Relaxed structures: amorphous SiO2/HfO2 with an oxide layer of 50% Ba and 50% U

Each slab has the added oxide between SiO2 below and HfO2 above. Learned potentials melted, quenched and relaxed it. DFT then relaxed only its middle, for up to 12 steps.

A slab (Ba4Hf24O112Si24U4), relaxed in r2SCAN:
168
Lattice="10.5 0 0 0 10.5 0 0 0 30" pbc="T T F"
O 8.124 0.929 5.21
O 9.106 3.44 5.411
O 7.974 6.078 5.354
O 7.489 8.835 5.428
O 5.513 0.102 5.524
O 0.269 1.223 5.482
Si 9.298 1.867 5.848
Si 7.098 10.354 5.872
O 2.879 0.58 6.023
O 4.642 2.486 6.115
Si 8.251 4.642 6.133
O 5.643 7.14 6.148
Si 7.268 7.373 6.108
O 6.774 4.021 6.333
O 1.047 9.253 6.287
Si 1.318 0.357 6.403
Si 4.408 0.924 6.407
O 4.247 4.987 6.37
O 2.831 7.26 6.466
Si 5.257 3.793 6.802
Si 4.265 6.544 6.79
Si 1.547 7.996 7.193
O 7.22 0.104 7.484
O 9.171 1.807 7.469
O 9.016 5.047 7.522
O 0.276 7.023 7.476
O 8.074 7.434 7.541
O 1.049 0.831 7.94
O 4.71 0.629 7.997
Si 9.333 6.546 8.096
O 5.75 8.758 8.3
O 5.366 3.629 8.414
O 4.401 6.579 8.412
Si 6.03 10.327 8.538
Si 10.263 1.562 8.621
O 2.059 8.61 8.601
O 2.837 3.448 8.974
O 0.142 3.045 9.111
Si 5.271 7.619 9.311
O 9.779 0.38 9.661
Si 4.357 3.388 9.684
O 9.169 6.758 9.689
Si 1.52 3.299 9.907
O 6.274 0.199 10.055
O 6.546 7.111 10.138
Si 2.617 8.599 10.092
O 4.224 8.373 10.323
O 4.568 2.023 10.532
O 1.672 1.948 10.75
Si 8.057 7.472 10.682
O 4.503 4.549 10.838
O 2.091 7.267 10.84
O 8.268 9.123 10.798
O 1.311 4.534 10.91
Si 9.735 9.842 10.918
O 2.243 9.965 10.89
Si 5.55 0.955 11.331
O 10.489 8.451 11.357
Si 1.561 0.705 11.716
O 10.492 0.295 12.053
O 9.386 4.336 12.117
O 8.151 6.857 12.136
Si 1.111 7.546 12.095
O 4.713 10.3 12.199
O 6.62 1.561 12.314
Si 0.438 4.637 12.276
Si 4.516 4.771 12.461
O 0.601 6.188 12.775
O 3.943 6.261 12.804
O 2.256 1.21 13.095
O 6.016 4.755 13.094
U 4.173 8.394 13.109
O 3.645 3.598 13.238
Hf 7.955 5.212 13.188
O 1.977 8.422 13.173
O 1.021 3.575 13.367
O 5.974 8.171 13.38
Si 2.365 2.74 13.804
Ba 7.342 0.011 14.061
O 8.159 3.42 14.39
O 9.849 1.155 14.784
O 3.85 9.146 14.915
O 8.265 6.046 14.958
Ba 1.382 10.067 15.247
O 2.321 2.44 15.363
U 9.408 2.761 15.702
O 10.441 7.894 15.732
O 0.334 4.985 15.87
Ba 5.939 4.838 15.999
O 7.715 1.612 16.34
O 4.835 6.921 16.294
O 5.951 9.895 16.327
U 9.713 6.361 16.57
O 8.624 4.267 17.038
Hf 4.432 8.631 16.98
O 2.485 9.139 17.282
Hf 6.352 0.796 17.576
O 10.231 2.324 17.592
O 5.278 2.59 17.645
O 8.473 7.537 17.647
Ba 2.401 3.297 17.756
O 4.65 10.46 18.619
O 0.197 4.737 18.822
O 0.413 7.34 18.77
O 7.623 10.097 18.838
O 3.821 7.638 18.873
O 4.183 4.804 18.98
O 0.353 9.952 19.025
U 9.143 3.494 19.083
O 7.283 4.83 19.064
Hf 2.018 8.524 19.111
O 7.493 2.199 19.211
Hf 9.201 8.722 19.186
Hf 5.686 3.547 19.392
O 2.345 1.646 19.908
Hf 4.052 0.516 20.418
O 9.789 2.113 20.41
Hf 3.997 6.215 20.42
Hf 0.713 0.706 20.536
O 8.99 7.271 20.517
Hf 7.334 0.581 20.609
O 5.459 1.933 20.583
Hf 0.592 5.906 20.552
O 5.764 7.191 20.563
Hf 7.325 6.118 20.666
O 2.148 7.176 20.711
O 2.305 9.798 20.906
O 2.087 4.681 20.987
O 9.21 4.656 20.959
O 9.117 9.987 20.991
O 5.716 4.679 21.11
O 5.78 9.942 21.068
O 0.462 0.556 22.666
O 3.962 0.563 22.663
O 7.462 0.563 22.665
O 0.466 5.806 22.67
O 3.962 5.814 22.667
O 7.461 5.816 22.67
O 0.464 3.28 22.86
O 3.963 3.288 22.863
O 7.466 3.289 22.858
O 0.462 8.53 22.851
O 3.963 8.537 22.865
O 7.462 8.537 22.863
Hf 5.714 4.406 23.148
Hf 2.211 9.65 23.144
Hf 9.213 9.652 23.145
Hf 2.213 4.402 23.152
Hf 9.216 4.404 23.151
Hf 5.712 9.654 23.15
Hf 3.962 1.815 24.248
Hf 7.463 1.819 24.247
Hf 0.463 7.067 24.249
Hf 0.462 1.813 24.251
Hf 3.962 7.065 24.254
Hf 7.462 7.069 24.254
O 2.211 0.52 24.616
O 5.71 0.525 24.619
O 9.211 0.523 24.618
O 2.215 5.773 24.624
O 5.711 5.775 24.622
O 9.213 5.775 24.623
O 2.211 2.962 24.68
O 5.715 2.966 24.673
O 9.213 2.965 24.677
O 2.207 8.215 24.675
O 5.713 8.217 24.682
O 9.216 8.217 24.674

A slab (Ba4Hf24O112Si24U4), relaxed in r2SCAN:
168
Lattice="10.5 0 0 0 10.5 0 0 0 30" pbc="T T F"
O 7.371 4.934 5.214
O 4.651 5.591 5.186
O 2.756 3.813 5.422
O 6.246 7.569 5.401
O 1.428 1.684 5.461
O 9.384 2.866 5.456
O 9.777 0.232 5.726
Si 6.162 5.963 5.703
O 4.251 1.66 5.888
Si 10.389 1.69 6.03
Si 8.045 3.649 6.043
Si 3.29 5.213 6.005
O 2.093 6.323 6.017
O 6.211 10.37 6.027
Si 2.782 2.344 6.11
O 6.855 2.518 6.066
O 8.3 8.687 6.174
Si 6.706 8.83 6.347
O 0.492 8.458 6.364
Si 5.757 1.38 6.501
Si 9.676 9.382 6.61
Si 1.117 7.121 7.056
O 6.214 5.723 7.309
O 8.59 4.231 7.482
O 3.717 4.89 7.535
O 10.267 6.33 7.542
O 10.495 1.789 7.661
O 2.528 2.356 7.729
O 6.161 8.542 7.844
O 5.701 1.542 8.114
O 9.468 9.701 8.18
O 0.676 4.146 8.346
Si 9.78 4.975 8.308
Si 5.046 5.304 8.341
O 2.06 7.514 8.327
Si 1.121 2.605 8.503
O 5.619 4.051 9.18
O 4.741 6.628 9.205
Si 5.522 8.045 9.194
Si 5.767 2.45 9.473
O 4.512 9.258 9.585
O 9.134 5.464 9.722
Si 9.806 9.563 9.725
O 0.908 9.32 9.84
Si 1.629 7.872 9.87
O 1.089 2.175 10.035
O 7.199 2.228 10.256
O 9.16 8.186 10.302
O 9.136 0.362 10.377
O 6.611 7.883 10.38
O 4.607 2.157 10.533
O 0.738 6.702 10.528
Si 9.616 6.671 10.708
O 2.804 8.044 11.015
Si 7.89 1.029 11.138
Si 3.864 9.29 11.055
O 6.735 10.394 11.255
O 3.32 0.172 11.514
Si 1.046 1.976 11.687
Si 6.567 8.855 11.668
Si 3.882 1.66 11.922
O 2.536 2.518 12.141
O 0.698 0.512 12.152
O 9.086 6.411 12.192
O 4.981 8.759 12.153
O 10.441 2.997 12.375
O 8.296 1.514 12.613
O 4.032 5.502 12.823
O 7.562 8.469 12.829
Ba 6.309 3.928 12.954
O 4.898 1.626 13.142
Si 8.196 7.048 13.426
Si 9.413 2.415 13.521
U 3.355 7.066 13.453
O 1.325 6.456 13.729
O 7.105 6.057 13.932
O 2.826 8.781 13.921
Ba 0.368 9.6 14.117
O 8.476 3.481 14.237
O 5.056 7.597 14.634
O 9.149 7.659 14.585
O 10.168 1.526 14.671
Ba 4.907 10.246 14.971
O 1.459 3.647 15.184
O 2.552 0.84 15.265
Hf 1.183 5.543 15.433
O 5.503 4.703 15.668
O 3.086 6.224 15.685
U 1.293 1.884 16.227
O 9.932 5.611 16.305
U 5.205 6.406 16.369
Hf 8.92 7.362 16.556
Ba 7.96 3.807 16.734
O 7.652 9.025 16.794
O 3.577 3.198 16.88
O 7.198 6.327 16.956
O 0.257 8.126 16.956
O 0.712 0.217 17.078
O 4.571 8.162 17.268
O 10.373 2.845 17.381
O 5.095 5.398 18.461
O 5.677 2.594 18.572
Hf 0.397 9.188 18.578
O 2.102 2.184 18.683
U 3.929 3.517 18.689
O 2.098 4.919 18.743
Hf 7.483 9.268 18.704
O 5.729 10.454 18.704
O 9.209 10.417 18.765
O 9.346 4.825 18.89
O 8.859 7.742 18.907
O 2.373 9.813 18.896
Hf 0.481 3.697 19.09
Hf 4.271 9.029 19.101
O 6.126 7.988 19.58
O 0.729 7.461 19.822
Hf 9.294 6.232 20.196
O 3.746 7.44 20.191
Hf 2.214 0.89 20.289
Hf 5.875 1.294 20.264
O 7.625 2.28 20.265
Hf 2.18 6.224 20.341
Hf 5.593 6.211 20.267
Hf 9.157 1.076 20.408
O 3.98 2.24 20.416
O 0.309 2.265 20.441
O 7.433 5.511 20.718
O 0.502 10.232 20.741
O 3.959 4.935 20.771
O 0.483 5.032 20.831
O 4.021 10.268 20.792
O 7.458 10.252 20.77
O 2.216 0.944 22.436
O 5.711 0.943 22.43
O 9.22 0.946 22.428
O 2.217 6.193 22.433
O 5.714 6.194 22.433
O 9.217 6.197 22.43
O 2.215 3.671 22.626
O 5.712 3.672 22.622
O 9.213 3.674 22.623
O 2.217 8.919 22.624
O 5.713 8.922 22.628
O 9.216 8.926 22.624
Hf 0.464 4.791 22.916
Hf 3.963 4.792 22.917
Hf 7.463 4.791 22.916
Hf 0.468 10.042 22.917
Hf 3.964 10.04 22.922
Hf 7.464 10.039 22.915
Hf 2.214 2.206 24.018
Hf 5.712 2.205 24.011
Hf 9.214 2.204 24.011
Hf 2.215 7.455 24.015
Hf 5.714 7.455 24.016
Hf 9.216 7.458 24.012
O 0.464 0.916 24.388
O 3.965 0.917 24.39
O 7.465 0.916 24.381
O 0.462 3.357 24.441
O 3.964 3.358 24.444
O 7.461 3.355 24.437
O 0.465 6.168 24.384
O 3.964 6.166 24.388
O 7.466 6.166 24.384
O 0.465 8.609 24.442
O 3.963 8.607 24.448
O 7.465 8.607 24.441

A slab (Ba4Hf24O112Si24U4), relaxed in r2SCAN:
168
Lattice="10.5 0 0 0 10.5 0 0 0 30" pbc="T T F"
O 0.847 8.879 5.019
O 0.932 1.259 5.234
O 0.265 6.257 5.345
O 2.784 7.264 5.361
Si 1.23 7.497 5.789
O 1.045 3.868 5.939
Si 0.783 10.255 5.87
O 8.918 4.305 6.008
O 5.348 8.243 5.971
O 4.71 5.647 6.098
Si 4.135 7.156 6.218
Si 10.377 4.962 6.252
Si 1.398 2.364 6.363
O 9.794 10.191 6.466
O 8.168 1.87 6.589
O 2.973 2.084 6.665
O 4.761 0.127 6.755
O 6.418 3.913 6.786
O 2.071 10.156 6.888
Si 7.937 3.423 6.963
Si 5.804 9.42 7.039
O 7.31 9.97 6.971
Si 8.584 0.428 7.213
Si 3.33 0.616 7.294
Si 5.347 4.935 7.414
O 1.03 7.616 7.418
O 0.608 2.029 7.744
O 10.328 5.417 7.815
O 3.703 7.353 7.776
O 4.253 4.157 8.323
O 5.888 6.121 8.436
O 8.192 3.64 8.536
O 5.713 8.797 8.543
Si 0.256 6.779 8.583
O 9.165 0.664 8.735
Si 4.938 7.411 8.833
O 3.46 0.611 8.902
Si 10.47 1.571 9.149
O 9.438 7.513 9.2
O 2.486 2.767 9.682
Si 3.749 3.756 9.809
O 1.213 6.435 9.851
O 1.02 0.667 9.98
Si 8.72 3.763 10.04
Si 2.557 1.21 10.102
O 10.024 2.8 10.103
O 4.389 7.48 10.313
O 8.952 5.287 10.486
O 4.982 3.031 10.593
Si 8.922 6.926 10.643
O 3.121 4.913 10.718
O 7.594 3.052 10.972
O 7.373 7.41 10.957
Si 1.831 5.787 11.223
O 6.009 5.219 11.288
O 3.19 1.093 11.545
Si 6.163 3.624 11.546
Ba 7.662 10.455 11.499
O 9.783 7.467 11.872
Si 3.976 7.718 11.854
Si 6.615 6.477 12.106
O 2.697 6.798 12.186
O 3.445 9.167 12.165
O 0.817 5.102 12.259
O 5.517 0.109 12.687
Si 3.926 0.152 12.667
O 5.341 7.331 12.701
O 6.132 3.285 13.091
O 7.684 5.937 13.164
O 8.597 0.062 13.625
U 9.889 6.282 13.773
O 3.293 0.454 14.096
Ba 3.161 4.758 14.259
O 1.072 6.566 14.701
O 9.302 4.622 14.823
Si 9.067 0.624 15.03
U 7.192 3.792 15
O 9.09 7.514 14.985
O 0.178 0.823 15.185
O 5.703 5.127 15.216
O 8.412 2.136 15.282
Ba 5.499 9.36 15.284
O 3.699 6.902 15.435
O 5.735 2.42 15.581
Hf 2.046 0.69 15.76
O 3.074 2.509 15.828
O 2.886 9.325 16.09
O 8.44 10.126 16.222
Si 4.5 2.437 16.631
U 2.255 7.544 16.695
O 7.429 4.46 16.847
O 6.841 7.484 16.762
O 0.291 8.533 16.794
Hf 5.758 5.886 17.215
O 1.609 5.896 17.288
U 8.838 8.356 17.311
O 4.689 0.977 17.385
O 4.605 3.774 17.573
O 1.854 0.869 17.671
Ba 9.92 4.128 17.733
O 4.23 7.071 17.91
O 9.118 6.652 17.997
O 7.434 9.386 18.791
O 7.498 2.059 18.861
O 2.277 8.856 18.904
Hf 3.178 0.587 19.103
Hf 6.261 0.561 19.08
O 5.924 5.416 19.191
O 9.886 9.036 19.407
O 4.695 9.664 19.507
O 2.509 2.665 19.629
O 10.074 2.458 19.676
Hf 4.277 3.813 19.663
O 4.793 1.774 19.849
Hf 4.051 7.779 19.792
O 3.019 5.41 19.924
Hf 1.058 9.049 20.542
Hf 8.351 2.197 20.65
Hf 8.35 9.201 20.704
O 2.073 0.327 20.77
O 7.744 7.383 20.83
O 7.182 0.424 20.913
Hf 1.063 2.17 20.891
O 7.925 4.076 20.893
Hf 6.731 5.686 21.049
O 2.542 7.749 21.114
O 5.149 7.204 21.321
O 10.012 0.454 21.352
O 0.75 4.094 21.436
O 5.132 4.179 21.388
Hf 1.765 5.905 21.354
O 0.144 7.33 21.366
O 3.46 2.232 22.965
O 8.707 2.23 22.962
O 3.455 5.724 22.967
O 8.704 5.724 22.969
O 3.458 9.223 22.968
O 8.707 9.221 22.967
O 0.733 2.227 23.162
O 5.984 2.225 23.157
O 0.73 5.726 23.171
O 5.981 5.724 23.164
O 0.732 9.223 23.165
O 5.982 9.224 23.162
Hf 10.12 0.475 23.449
Hf 4.867 3.974 23.45
Hf 4.87 0.475 23.451
Hf 10.117 3.975 23.454
Hf 4.867 7.473 23.451
Hf 10.117 7.475 23.457
Hf 2.205 2.226 24.549
Hf 7.454 2.226 24.546
Hf 7.452 9.223 24.55
Hf 2.204 5.724 24.554
Hf 7.452 5.723 24.552
Hf 2.203 9.223 24.552
O 3.498 0.477 24.921
O 8.746 0.477 24.916
O 3.495 3.974 24.924
O 8.746 3.974 24.926
O 3.495 7.474 24.922
O 8.745 7.475 24.927
O 1.057 0.476 24.975
O 6.307 0.477 24.975
O 1.055 3.973 24.981
O 6.305 3.974 24.975
O 1.055 7.477 24.985
O 6.304 7.475 24.978
